Relaxed surfaces of La4Pt6O19 (I23)

Miller indices refer to the conventional cell with roughly a = 9.2 Å. A slab's termination, or an adsorbate's site, needn't be the most stable one. Unless it was free, the lattice is the bulk crystal's, which may come from another functional.

A (110) slab (8 La, 38 O and 12 Pt atoms, net moment 3.7 μB), relaxed in r2SCAN with the first 24 atoms held:
58
Lattice="7.8499 0 0 -2.6166 7.4009 0 0 0 28.8779" pbc="T T F"
O 4.479 2.021 12.351
O 0 0 12.607
La 2.505 0 12.607
La -0.835 2.362 12.607
O 1.79 2.531 12.607
O 3.444 4.87 12.607
O 0.413 4.896 12.863
Pt 3.45 3.111 13.628
O 5.195 3.812 14.229
O 1.862 6.612 14.485
O 3.029 1.474 14.648
La 4.398 6.22 14.652
O 6.06 1.265 14.799
Pt 0.833 4.961 14.791
O -0.827 6.136 14.799
O -0.038 3.2 14.904
O 2.579 4.09 15.097
Pt 4.4 0.672 15.812
Pt 6.067 3.029 15.812
O 0.38 0.094 16.527
O 5.646 4.731 16.719
O 4.406 2.435 16.825
O 0.827 4.966 16.825
Pt -0.833 6.14 16.832
O 2.633 0.122 7.785
O -0.557 2.818 8.101
O 4.539 2.358 8.413
O 0.877 4.96 8.359
Pt 6.242 1.238 8.488
O 2.716 6.916 8.532
La 1.763 2.187 8.551
O 0.094 0.342 8.834
Pt -0.706 4.359 9.339
Pt 0.904 6.731 9.259
O 3.005 3.768 10.088
O -0.776 6.131 10.25
O 3.071 0.998 10.293
O 6.047 1.23 10.417
Pt 4.427 2.439 10.4
O 0.385 3.319 10.566
O 5.636 3.981 10.621
La 4.41 6.2 10.57
O 1.845 6.166 10.937
Pt 1.793 4.296 11.577
La 1.777 2.573 16.933
O 3.067 7.033 16.92
O 3.005 0.254 17.168
O -0.795 2.465 17.43
Pt 6.981 0.585 18.09
O 2.804 3.919 18.653
La 5.033 3.611 18.796
O -0.69 5.535 18.761
La 1.911 6.121 18.849
O 5.488 1.096 19.244
O 4.656 6.295 19.191
O 0.583 1.168 19.271
Pt -1.31 6.935 19.929
O 0.316 6.825 20.747

A (110) slab (8 La, 38 O and 12 Pt atoms, net moment 5.8 μB), relaxed in r2SCAN with the first 21 atoms held:
58
Lattice="7.8499 0 0 -2.6166 7.4009 0 0 0 28.203" pbc="T T F"
O 4.479 2.021 12.095
O 0 0 12.351
La 2.505 0 12.351
La -0.835 2.362 12.351
O 1.79 2.531 12.351
O 3.444 4.87 12.351
O 0.413 4.896 12.607
Pt 3.45 3.111 13.372
O 5.195 3.812 13.974
O 1.862 6.612 14.229
O 3.029 1.474 14.393
La 4.398 6.22 14.396
O 6.06 1.265 14.543
Pt 0.833 4.961 14.535
O -0.827 6.136 14.543
O -0.038 3.2 14.648
O 2.579 4.09 14.841
Pt 4.4 0.672 15.556
Pt 6.067 3.029 15.556
O 0.38 0.094 16.271
O 5.646 4.731 16.463
O -0.68 2.773 7.852
O 0.716 4.934 8.03
O 4.431 2.171 8.131
O 5.538 5.091 8.079
Pt 6.19 1.143 8.207
O 2.673 6.81 8.212
La 1.657 2.275 8.442
O 0.152 0.404 8.552
Pt -0.902 4.322 9.043
Pt 0.928 6.548 9.098
O 3.013 3.755 9.848
O 3.027 0.897 10.004
O 5.996 1.125 10.135
Pt 4.384 2.341 10.137
O -0.779 6.018 10.105
La 4.492 6.134 10.224
O 0.4 3.333 10.251
O 5.641 3.828 10.464
O 1.858 6.208 10.777
Pt 1.79 4.298 11.333
O 4.375 2.448 16.522
O 0.848 4.972 16.557
Pt -0.824 6.105 16.591
La 1.779 2.578 16.677
O 3.083 7.037 16.656
O 3.016 0.232 16.914
O -0.806 2.486 17.175
Pt 6.978 0.62 17.835
O 2.811 3.926 18.373
La 5.043 3.543 18.54
La 1.893 6.124 18.531
O -0.659 5.398 18.585
O 4.648 6.292 18.887
O 5.44 1.087 18.961
O 0.41 1.334 19.151
Pt -1.398 6.979 19.448
O 0.215 7.394 20.155

A (211) slab (12 La, 57 O and 18 Pt atoms, net moment 3.2 μB), relaxed in r2SCAN with the first 35 atoms held:
87
Lattice="7.8499 0 0 0 12.8188 0 0 0 26.5328" pbc="T T F"
O 3.029 6.154 11.242
O 6.06 6.409 11.216
O 3.444 2.192 11.312
Pt 3.45 4.225 11.307
O 3.444 10.627 11.312
O 0.413 10.777 11.52
O 1.862 0.256 12.067
La 4.398 0 12.408
Pt 1.783 2.184 12.486
O 1.79 4.218 12.482
O 4.479 8.032 12.515
O 1.79 8.601 12.482
O 7.023 0 12.577
La 7.015 4.364 12.566
La 7.015 8.455 12.566
O 4.479 4.531 12.958
Pt 3.45 9.614 13.075
O 5.195 10.522 13.246
Pt 0.833 11.798 13.158
O 5.613 2.041 13.394
O 0 6.409 13.747
La 2.505 6.409 13.747
O 0.38 2.49 13.841
O 2.579 11.196 13.858
O 2.997 1.878 14.006
O 7.812 10.329 14.137
Pt 7.017 1.021 14.336
Pt 4.4 3.205 14.419
O 3.029 8.707 14.778
O 0.827 0 14.917
O 5.646 12.563 14.943
O 6.06 4.218 15.012
O 6.06 8.601 15.012
Pt 6.067 10.635 15.008
O 3.029 4.368 15.221
O 5.83 9.735 7.725
O 5.898 4.187 7.888
O 7.317 6.716 8.384
Pt 6.838 8.558 8.713
O 1.95 1.356 8.83
O 4.454 6.415 8.916
O 7.037 1.841 8.973
La 4.633 2.088 9.127
La 4.141 10.752 9.092
O 1.752 10.913 9.133
La 1.763 6.31 9.204
Pt 0.87 2.897 9.355
Pt 6.118 5.368 9.359
O 2.557 3.993 9.462
O 2.985 8.438 9.648
O 0.026 4.67 9.998
O 5.008 12.744 9.989
La 0.301 12.793 10.008
O 0.37 8.223 10.211
O 5.651 9.002 10.25
O 5.252 3.969 10.463
Pt 4.433 7.445 10.63
Pt 1.745 9.608 10.671
O 0.346 2.332 11.155
O 4.33 6.615 15.795
La 1.807 1.987 16.148
La 6.866 6.378 16.095
La 1.801 10.814 16.143
O 7.135 1.663 16.206
O 4.422 2.232 16.197
Pt 4.376 8.562 16.212
O 4.409 10.583 16.17
O 1.634 6.356 16.391
O 7.135 11.085 16.691
Pt 6.049 3.203 16.868
Pt 3.343 5.339 16.945
O 2.739 0.016 17.029
O 7.786 4.09 17.124
O 0.282 8.747 17.104
La 5.031 0.032 17.311
O 2.87 8.92 17.446
O 5.157 4.805 17.511
O 5.71 8.153 17.669
O 2.322 3.853 17.844
Pt 1.627 7.548 17.939
Pt 6.607 9.765 18.04
O 5.905 2.15 18.404
O 0.148 6.275 18.481
O 3.106 6.426 18.575
Pt 0.858 4.55 18.875
O 5.805 11.097 18.97
O 1.101 4.169 20.543

A (310) slab (16 La, 76 O and 24 Pt atoms, net moment 7.6 μB), relaxed in r2SCAN with the first 45 atoms held:
116
Lattice="9.0643 0 0 -4.5321 14.3319 0 0 0 27.1055" pbc="T T F"
O 4.236 6.258 11.571
La 1.446 6.77 11.601
La 3.086 1.952 11.724
O 0 11.54 11.667
Pt 4.532 11.529 11.663
O 2.591 11.306 11.901
Pt 4.532 8.143 12.056
Pt -1.443 12.899 12.12
Pt 1.443 12.899 12.12
Pt 0 3.323 12.183
O 7.123 0.159 12.338
La -1.446 9.514 12.516
La 5.978 4.696 12.638
O 0 14.258 12.573
Pt 4.532 14.268 12.576
O -0.296 5.208 12.668
O 4.828 9.941 12.799
O -2.591 14.304 12.9
O 6.112 7.499 13.05
O 2.952 8.061 13.238
O 4.532 12.446 13.479
O 1.432 2.866 13.553
O 4.532 2.866 13.553
O 7.632 2.866 13.553
O 0 7.619 13.627
O -1.58 12.004 13.868
O 1.58 12.566 14.055
O 1.942 5.761 14.205
O 0.296 10.123 14.307
O 8.768 0.525 14.437
La 5.978 1.037 14.467
Pt 0 5.797 14.529
O 4.532 5.807 14.533
La 3.086 10.551 14.59
O 7.123 5.574 14.767
Pt 0 2.41 14.922
Pt 3.089 7.166 14.986
Pt 5.976 7.166 14.986
Pt 0 11.922 15.05
O -1.942 8.758 15.204
La 3.086 3.781 15.382
Pt 0 8.535 15.442
O 4.532 8.525 15.439
La -3.086 13.295 15.505
O -0.296 13.807 15.534
O -1.541 13.83 7.877
O 4.59 4.577 8.045
O 2.967 9.481 8.193
O -2.9 9.56 8.235
O 6.518 2.666 8.581
O 4.872 7.223 8.626
O -0.002 2.939 8.655
O -0.294 11.641 8.75
Pt 4.597 2.806 8.873
La -2.668 11.854 8.917
O 2.648 2.598 9.122
La -1.676 7.634 9.129
Pt -0.118 13.592 9.118
Pt 1.456 4.154 9.242
Pt 7.643 4.176 9.234
Pt 4.484 9.032 9.238
O -0.031 5.594 9.392
O 2.552 5.775 9.528
Pt 4.48 5.619 9.699
O 4.279 10.945 9.777
O 4.855 1.1 9.858
La 1.543 10.463 9.864
La 7.5 0.906 9.996
O 6.454 5.61 10.073
O 1.574 13.156 10.074
O -1.637 13.796 10.396
O 4.484 3.752 10.583
O -0.076 8.556 10.644
O 3.086 8.585 10.673
O 5.943 8.607 10.676
O 4.526 13.358 10.737
O 7.451 3.334 10.989
O 1.57 4.031 11.179
O -2.573 11.46 11.341
O 0.319 1.527 11.427
O 0.331 4.207 15.679
O 1.949 8.599 15.745
O 1.566 1.688 15.93
O 7.471 2.296 16.076
O 0.047 6.731 16.291
O -1.426 11.443 16.422
O 1.392 11.473 16.427
O 4.469 1.9 16.5
O 4.456 11.466 16.484
O 3.018 6.3 16.798
O 6.222 6.952 16.937
O 6.483 0.093 17.042
O 4.822 4.468 17.051
O -0.307 9.103 17.328
La 6.021 9.53 17.266
Pt 4.513 0.075 17.421
O -1.938 14.244 17.591
O 0.017 0.095 17.671
Pt 7.693 1.53 17.837
Pt 1.511 1.522 17.872
La -0.979 5.109 17.883
Pt 4.67 6.255 17.926
Pt -0.047 10.993 17.888
O 2.719 3.056 18.048
La 2.853 12.409 17.983
Pt 4.691 2.882 18.178
La 1.681 7.871 18.23
O 4.289 8.11 18.429
O 0.054 2.736 18.459
O 6.578 3.01 18.469
O 0.362 12.817 18.516
O 1.571 10.468 18.831
O -1.559 10.685 18.932
O 0.437 6.293 19.002
O 4.671 1.137 19.072
O 5.992 5.72 19.15

A (100) slab (12 La, 57 O and 18 Pt atoms, net moment 5.6 μB), relaxed in r2SCAN:
87
Lattice="9.0643 0 0 0 9.0643 0 0 0 29.8855" pbc="T T F"
O 0.043 2.984 7.83
O 9.022 6.08 7.83
O 7.124 4.186 8.874
Pt 0 4.532 8.885
O 1.941 4.879 8.874
O 4.532 4.532 9.124
La 7.692 1.662 9.279
La 1.373 7.402 9.279
O 5.913 0.023 10.031
O 3.151 9.042 10.031
O 2.91 2.558 10.202
O 6.154 6.506 10.202
O 0 0 10.404
Pt 4.501 1.439 10.361
O 9.045 3.12 10.444
Pt 3.092 4.479 10.434
Pt 5.973 4.586 10.434
O 0.019 5.944 10.444
Pt 4.563 7.625 10.361
O 6.073 2.612 10.789
O 2.991 6.452 10.789
Pt 0 4.532 11.884
O 4.532 4.532 11.885
La 1.452 1.515 11.971
O 1.936 4.19 12.02
O 7.128 4.874 12.02
La 7.612 7.55 11.971
O 4.176 1.565 12.298
O 4.888 7.5 12.298
O 8.718 2.945 13.006
O 0.346 6.12 13.006
O 6.481 0.327 13.33
O 2.583 8.737 13.33
O 0 0 13.506
Pt 4.532 0 13.458
La 6.015 3.114 13.514
La 3.049 5.95 13.514
O 1.587 1.945 14.605
O 7.477 7.12 14.605
Pt 1.447 0 14.943
Pt 7.617 0 14.943
O 4.532 1.381 14.943
Pt 0 3.087 14.943
O 1.451 4.532 14.943
O 4.532 4.532 14.943
O 7.614 4.532 14.943
Pt 0 5.977 14.943
O 4.532 7.684 14.943
O 7.477 1.945 15.281
O 1.587 7.12 15.281
O 0 0 16.38
Pt 4.532 0 16.427
La 3.049 3.114 16.372
La 6.015 5.95 16.372
O 2.583 0.327 16.555
O 6.481 8.737 16.555
O 0.346 2.945 16.879
O 8.718 6.12 16.879
O 4.888 1.565 17.588
O 4.176 7.5 17.588
La 7.612 1.515 17.914
O 7.128 4.19 17.865
O 1.936 4.874 17.865
La 1.452 7.55 17.914
Pt 0 4.532 18.002
O 4.532 4.532 18
O 2.991 2.612 19.097
O 6.073 6.452 19.097
O 0.019 3.12 19.442
O 9.045 5.944 19.442
O 0 0 19.481
Pt 4.563 1.439 19.525
Pt 5.973 4.479 19.452
Pt 3.092 4.586 19.452
Pt 4.501 7.625 19.525
O 6.154 2.558 19.683
O 2.91 6.506 19.683
O 3.151 0.023 19.854
O 5.913 9.042 19.854
La 1.373 1.662 20.606
La 7.692 7.402 20.606
O 4.532 4.532 20.761
O 1.941 4.186 21.012
Pt 0 4.532 21.001
O 7.124 4.879 21.012
O 9.022 2.984 22.056
O 0.043 6.08 22.056

A (301) slab (16 La, 76 O and 24 Pt atoms, net moment 11.7 μB), relaxed in r2SCAN with the first 55 atoms held:
116
Lattice="9.0643 0 0 4.5321 14.3319 0 0 0 29.1545" pbc="T T F"
O 4.532 0.98 12.136
Pt 9.064 0.977 12.147
O 7.123 10.251 12.051
O 1.942 0.653 12.182
O 3.1 5.733 12.21
O 5.965 5.733 12.21
O 9.064 5.733 12.21
O 11.006 10.813 12.239
O 4.532 10.485 12.285
Pt 9.064 10.489 12.274
O 7.123 1.215 12.37
Pt 4.532 7.102 12.667
O 2.952 8.284 12.749
O 13.3 13.447 12.735
La 7.618 3.904 13.125
O 9.064 8.673 13.191
La 10.51 13.417 13.248
O 6.112 8.097 13.311
O 4.828 3.62 13.553
Pt 5.976 10.032 13.644
Pt 12.153 10.032 13.644
O 9.361 2.113 13.734
La 10.51 6.647 14.04
O 6.112 11.968 13.976
O 9.064 11.391 14.097
La 3.086 1.829 14.162
O 12.017 11.78 14.539
O 4.236 6.617 14.552
Pt 4.532 12.963 14.62
O 2.591 4.518 14.918
O 11.006 9.252 15.049
O 4.532 9.579 15.003
Pt 9.064 9.576 15.013
O 1.432 0 15.077
O 4.532 0 15.077
O 7.632 0 15.077
Pt 4.532 4.756 15.141
O 6.474 5.08 15.105
O 9.064 4.753 15.151
O 7.123 9.814 15.236
Pt 9.064 1.369 15.533
O 7.485 2.551 15.615
O 8.768 7.714 15.602
La 7.618 12.503 15.991
O 4.532 2.941 16.057
La 5.978 7.685 16.114
O 1.58 2.364 16.177
O 4.828 12.219 16.419
Pt 1.443 4.3 16.51
Pt 7.621 4.3 16.51
O 9.361 10.712 16.601
O 10.644 6.235 16.843
La 5.978 0.915 16.906
O 4.532 5.659 16.963
La 12.15 10.428 17.029
O 9.156 0.889 7.805
O 10.036 12.218 8.14
O 11.02 9.369 8.552
La 12.235 13.404 8.729
O 9.043 3.793 8.839
Pt 9.56 10.378 9.024
O 7.14 1.648 9.183
Pt 9.074 1.969 9.307
O 7.851 11.298 9.253
O 1.951 2.28 9.412
O 4.547 1.845 9.522
O 4.262 11.667 9.722
Pt 9.074 12.728 9.792
O 7.527 13.944 9.925
O 9.089 0.159 10.312
La 3.445 9.563 10.437
O 10.645 13.814 10.479
La 10.456 4.533 10.599
O 9.144 9.249 10.598
Pt 3.109 1.373 10.749
Pt 5.984 1.471 10.774
O 5.013 7.842 10.828
O 9.074 2.783 11.241
O 6.127 3.38 11.169
La 5.962 12.422 11.258
La 7.458 7.676 11.482
O 2.983 3.13 11.691
O 8.692 12.396 11.721
Pt 4.563 4.364 11.787
O 7.495 6.115 17.253
O 8.774 0.848 17.469
Pt 9.059 7.28 17.52
O 9.082 3.845 17.798
O 6.457 3.467 17.88
O 11.656 13.097 17.943
Pt 4.545 3.795 17.955
O 4.51 8.498 17.967
Pt 4.546 13.278 18.044
O 6.499 13.689 17.982
O 2.565 4.035 18.134
O 7.688 8.576 18.256
O 9.142 13.528 18.272
O 4.274 1.968 18.442
O 10.408 8.427 18.438
La 1.66 1.782 18.649
La 3.19 6.662 18.578
Pt 9.11 9.984 18.622
O 4.643 11.319 18.577
O 7.646 11.332 18.557
O 10.702 10.957 19.127
O 4.537 4.905 19.485
Pt 7.613 13.11 19.544
La 5.972 9.969 19.587
Pt 10.499 12.832 19.564
O 4.515 14.094 19.901
O 2.857 0.498 20.255
O 6.365 12.209 20.756
O 8.997 12.567 20.789
Pt 4.384 12.532 20.98
O 11.591 12.732 21.169
O 4.481 10.788 21.52

A (411) slab (20 La, 95 O and 30 Pt atoms, net moment 15.7 μB), relaxed in r2SCAN with the first 61 atoms held:
145
Lattice="12.8188 0 0 -6.4094 13.5964 0 0 0 27.679" pbc="T T F"
O 6.409 3.021 11.633
O 4.368 8.061 11.74
O 1.622 11.973 11.667
O 2.49 2.681 11.827
Pt 3.205 13.115 11.926
O 10.329 3.164 11.998
Pt 1.021 3.984 11.973
O -1.878 12.094 12.093
O -0.256 5.468 12.184
La 6.409 0.611 12.315
O 11.196 0.57 12.442
Pt -2.184 5.081 12.361
O 4.218 5.088 12.364
O 8.601 5.088 12.364
La -2.045 9.546 12.406
La 2.045 9.546 12.406
O 6.409 9.542 12.419
O 4.112 11.482 12.565
O 1.878 0.208 12.698
O 6.665 6.816 12.66
O -4.368 11.12 12.821
O 0 2.544 12.984
O -2.192 6.998 13.039
O 2.192 6.998 13.039
Pt 8.593 7.005 13.042
O 8.707 0.387 13.45
Pt 5.389 8.102 13.429
Pt -3.205 12.567 13.477
La 6.409 4.468 13.678
O 1.622 4.419 13.803
O 0 9.064 13.77
O 4.368 0.508 13.876
O -3.92 8.724 13.964
Pt 3.205 5.562 14.062
O 3.92 9.207 14.134
Pt 7.43 10.027 14.11
O -1.878 4.54 14.229
O 6.154 11.51 14.32
La 2.045 1.993 14.543
La 10.774 1.993 14.543
La 0 6.654 14.451
O -2.192 11.131 14.5
O 2.192 11.131 14.5
Pt 4.225 11.123 14.498
O 6.409 1.988 14.556
O 4.787 6.613 14.579
O 4.112 3.929 14.702
O 8.288 6.251 14.834
O 0.256 12.858 14.797
O 8.451 3.567 14.958
O 6.409 8.587 15.12
O -4.218 13.041 15.176
Pt 2.184 13.048 15.178
O 4.218 13.041 15.176
Pt 5.389 0.548 15.566
Pt 9.614 5.013 15.613
O 2.297 6.43 15.586
La 0 10.51 15.815
O 0 1.511 15.906
O -4.787 10.462 15.939
O -2.041 6.551 16.012
O 3.431 8.824 7.301
O 4.211 13.501 7.732
O 2.348 6.544 8.06
O 5.993 7.567 8.079
Pt 4.226 7.123 8.215
O -0.095 10.856 8.315
La 4.163 11.11 8.391
O 8.414 1.898 8.489
O 0.189 8.15 8.481
O 1.983 12.594 8.563
Pt 2.155 8.373 8.74
Pt 9.536 0.53 9.11
Pt -1.007 9.429 9.304
O 10.728 2.024 9.597
La 0.04 5.969 9.716
O 2.412 10.145 9.71
O 5.842 10.401 9.743
O 4.485 5.888 9.783
O 7.962 5.94 9.769
Pt 0.946 11.528 9.84
O -2.486 10.565 9.954
Pt 9.535 6.875 10.141
O -4.229 12.688 10.1
O -0.338 12.929 10.144
O -2.212 5.195 10.161
Pt -2.257 12.513 10.235
O 4.135 12.679 10.202
La 8.668 3.447 10.32
O 0.043 3.473 10.317
O -1.57 7.839 10.441
La 6.451 8.184 10.372
O 0.245 0.709 10.577
La 4.337 3.506 10.606
O 1.724 7.695 10.58
O 4.179 0.951 10.681
O 2.078 5.02 10.654
Pt 2.155 0.902 10.896
O 8.618 0.957 10.907
O -0.069 10.082 10.889
Pt 11.814 2.03 11.255
Pt 3.196 6.51 11.299
O 8.709 8.233 11.296
La 6.346 11.948 11.489
O 8.91 1.197 16.088
O 3.946 1.728 16.171
Pt 7.412 2.48 16.252
Pt -3.208 11.605 16.293
O 4.63 10.66 16.393
O 6.089 3.994 16.483
La 8.584 8.035 16.548
La 6.36 12.608 16.476
O 10.662 3.592 16.589
La 4.551 8.233 16.626
Pt 4.122 3.616 16.664
O -1.595 12.605 16.677
O 2.11 3.517 16.781
O 0.372 5.54 16.94
O -2.306 10.036 16.859
O -0.192 8.337 16.989
O 1.968 12.273 16.98
O 6.453 1.031 17.18
O 2.172 9.662 17.208
O 8.676 5.423 17.343
Pt 2.401 5.424 17.379
O 6.48 7.236 17.629
La -0.181 3.174 17.712
O -4.265 12.275 17.665
Pt -1.07 6.671 17.8
Pt 3.378 11.153 17.936
O 8.015 2.866 18.121
O 4.489 12.78 18.133
Pt 1.355 8.227 18.236
O 2.949 7.144 18.265
Pt 9.661 3.958 18.402
O 3.943 4.565 18.38
O -2.565 7.637 18.409
La 8.923 0.503 18.512
La 6.64 5.207 18.491
O 4.389 9.841 18.748
O -1.484 4.988 18.759
O 10.618 2.321 18.92
O 0.21 7.068 19.247
O 2.346 11.863 19.373
O 8.69 4.643 19.856

A (321) slab (20 La, 95 O and 30 Pt atoms, net moment 11.5 μB), relaxed in r2SCAN with the first 56 atoms held:
145
Lattice="7.8499 0 0 -2.6166 19.581 0 0 0 28.2767" pbc="T T F"
Pt -1.783 16.592 11.855
O 1.79 2.283 12.18
O 3.444 8.798 12.243
La 7.015 2.411 12.291
O -0.038 15.869 12.429
O 0.413 8.906 12.476
O 5.195 14.964 12.538
O 4.479 2.501 12.708
O 2.997 19.554 12.665
O 4.479 6.022 12.934
O 0.413 13.25 12.861
O 1.79 6.587 13.009
La -0.835 6.427 13.064
O 3.444 13.102 13.072
O 0.38 0.329 13.189
O 0.38 19.278 13.235
O 1.862 11.058 13.448
Pt 4.4 18.374 13.398
Pt 3.45 15.1 13.452
La 4.398 10.743 13.734
O 0 4.196 13.837
La 2.505 4.196 13.837
Pt 3.45 7.47 13.783
O 3.029 17.006 13.752
O -1.79 17.262 13.775
Pt 4.4 0.922 13.891
O -0.827 10.711 13.9
O 5.195 8.329 14.123
Pt 1.783 12.873 14.223
Pt 0.833 9.599 14.277
O 1.79 14.871 14.603
O 6.06 1.805 14.666
La -0.835 14.999 14.714
O 3.029 1.913 14.899
O 2.579 8.876 14.851
O -0.038 7.971 14.961
O 5.613 12.561 15.088
O 4.479 15.089 15.13
O 3.029 6.257 15.284
O 4.479 18.61 15.357
O 1.79 19.175 15.431
O 6.06 6.109 15.494
La -0.835 19.015 15.487
O 0.38 12.917 15.612
O 2.997 12.285 15.658
Pt -0.833 11.381 15.82
O 4.479 4.065 15.87
Pt 6.067 8.107 15.874
Pt 6.067 0.477 16.206
La 7.015 3.75 16.156
O 5.646 10.013 16.174
O 0.827 10.269 16.197
O 1.79 3.718 16.323
Pt 4.4 13.51 16.314
O 0 16.784 16.26
La 2.505 16.784 16.26
O 0.505 13.667 7.829
O 1.912 0.228 8.039
O 6.975 0.74 8.248
O 0.797 7.694 8.2
O 5.58 14.063 8.223
O 6.278 8.845 8.373
La 4.498 0.621 8.555
O -0.646 5.485 8.598
Pt 1.642 12.356 8.714
Pt 0.849 1.6 8.835
Pt 0.43 9.506 8.792
Pt -0.729 14.823 8.768
O 3.431 11.803 9.03
O 4.479 5.098 9.09
O -0.052 11.361 9.055
O 2.523 2.659 9.177
La 5.054 18.269 9.238
Pt 6.134 4.054 9.32
La 1.753 5.041 9.31
Pt -0.759 7.33 9.333
O 2.689 18.311 9.344
O 0.706 15.619 9.731
O 0.01 3.222 9.78
O -2.053 15.946 9.924
O 5.198 2.436 9.989
La 4.348 9.461 10.001
O 1.941 9.493 10.099
O 3.035 6.959 10.203
O 0.322 0.754 10.548
O 1.79 12.866 10.615
O 3.449 0.52 10.688
O 5.667 7.367 10.744
La 4.534 13.431 10.704
O 0.411 6.552 10.775
O -1.003 13.39 10.94
Pt 3.45 2.518 10.997
Pt 4.456 5.794 10.971
O -0.772 18.07 11.021
O 3.034 4.436 11.32
Pt 0.734 14.4 11.33
Pt 1.789 7.909 11.431
O 5.219 11.051 11.432
La 1.763 17.648 11.424
O 6.064 4.658 11.464
O 4.404 17.687 11.496
La -0.117 11.279 11.609
O 2.548 15.267 11.645
Pt 1.783 0.302 11.812
O -0.025 1.288 16.698
Pt 3.454 2.608 16.7
Pt 4.411 5.883 16.658
O 4.411 7.868 17.022
La 1.807 8.084 17.137
O -1.791 14.337 17.135
O 5.206 1.913 17.267
O 2.948 14.441 17.256
O 2.595 0.954 17.426
O 0.261 5.511 17.48
O -0.759 8.193 17.56
O 2.914 18.889 17.7
O -0.725 11.643 17.803
O 4.43 12.209 17.848
O 2.896 5.953 17.898
La 1.8 12.04 17.865
O 5.688 5.352 18.08
Pt 1.77 4.426 18.159
O 4.293 16.643 18.216
O 2.745 9.924 18.303
O -1.755 18.625 18.297
La -0.696 16.129 18.441
Pt 0.914 1.074 18.516
La 5.007 9.828 18.54
O 3.419 3.334 18.564
O 1.629 16.123 18.588
O 0.6 2.998 18.741
Pt 6.916 6.653 18.791
Pt 6.061 13.042 18.765
Pt 4.248 18.438 19.047
O -0.142 13.901 19.144
Pt 3.289 15.105 19.065
La 4.259 1.004 19.349
O 0.758 7.153 19.317
O 7.087 0.779 19.528
O 5.112 14.555 19.621
O 5.722 7.656 19.74
O 2.489 13.565 19.766
O 2.133 0.828 19.994
O 5.774 11.766 20.05
O 2.704 18.443 20.156
